Crystal record: Ba2SnAs2 (Immm)

This crystal was derived from Ba2SnBi2 (Immm; itself a constructed crystal) by replacing Bi by As.

We optimised the atoms and lattice with plane-wave r2SCAN in VASP, keeping the symmetry. We then ran RPA@r2SCAN (VASP) on the result. For comparison we relaxed it with PBEsol (GPAW) and the machine-learned potential MACE-MPA-0.

Computing times, on virtual CPUs of a shared Intel Xeon server
Method | k-points | One run
r2SCAN (VASP) | 9×9×9 | not given
r2SCAN (GPAW) | 9×9×9 | 6.8 min on 8 CPUs
PBEsol (GPAW) | 9×9×9 | 2.5 min on 4 CPUs
OFR2 (VASP) | 9×9×9 | not given
HSE06 (VASP) | 8×8×8 | not given
RPA@r2SCAN (VASP) | n/a | not given
MACE-MPA-0 | n/a | under 1 s on 1 CPU
One run is the wall time to compute the 5-atom cell from scratch, at fixed geometry with those k-points, plus any analysis of its bands, orbitals and charges, which differs between methods. HSE06 (VASP) takes its exact exchange from every second k-point along each axis. The RPA's time for a cell covers about twenty starts of its program, on the primitive cell and several k-meshes, which count as one run.

The RPA's numerical error is about 5 meV per atom in a crystal with a clear gap and 15 in one without, or at times three times that, so it doesn't resolve smaller differences. The density of states is a broadened average over interpolated bands, and can be 20% or more from the value at the Fermi level itself.

The crystal is orthorhombic (Immm). Its primitive cell in POSCAR format:
Ba2SnAs2
1.0
-2.3649 3.2908 4.968
2.3649 -3.2908 4.968
2.3649 3.2908 -4.968
Sn Ba As
1 2 2
Direct
0 0.5 0.5
0.2873 0.2873 0
0.7127 0.7127 0
0.3038 0 0.3038
0.6962 0 0.6962

Formation energy (eV/atom): r2SCAN gives −0.991, PBEsol gives −0.874, RPA@r2SCAN gives −0.951, MACE-MPA-0 gives −0.829
Volume per atom (Å³): r2SCAN gives 30.93, PBEsol gives 29.70, MACE-MPA-0 gives 31.46
Bulk modulus (GPa): MACE-MPA-0 gives 38
Density of states at E_F (states/eV per atom): r2SCAN gives 0.29, PBEsol gives 0.33

It has no band gap in r2SCAN, and the states at the Fermi level are mainly As p and Sn p. It has none in HSE06 either.

At 0 K, MACE-MPA-0 finds it unstable, with imaginary vibration in a supercell of 40 atoms (down to 36i cm⁻¹).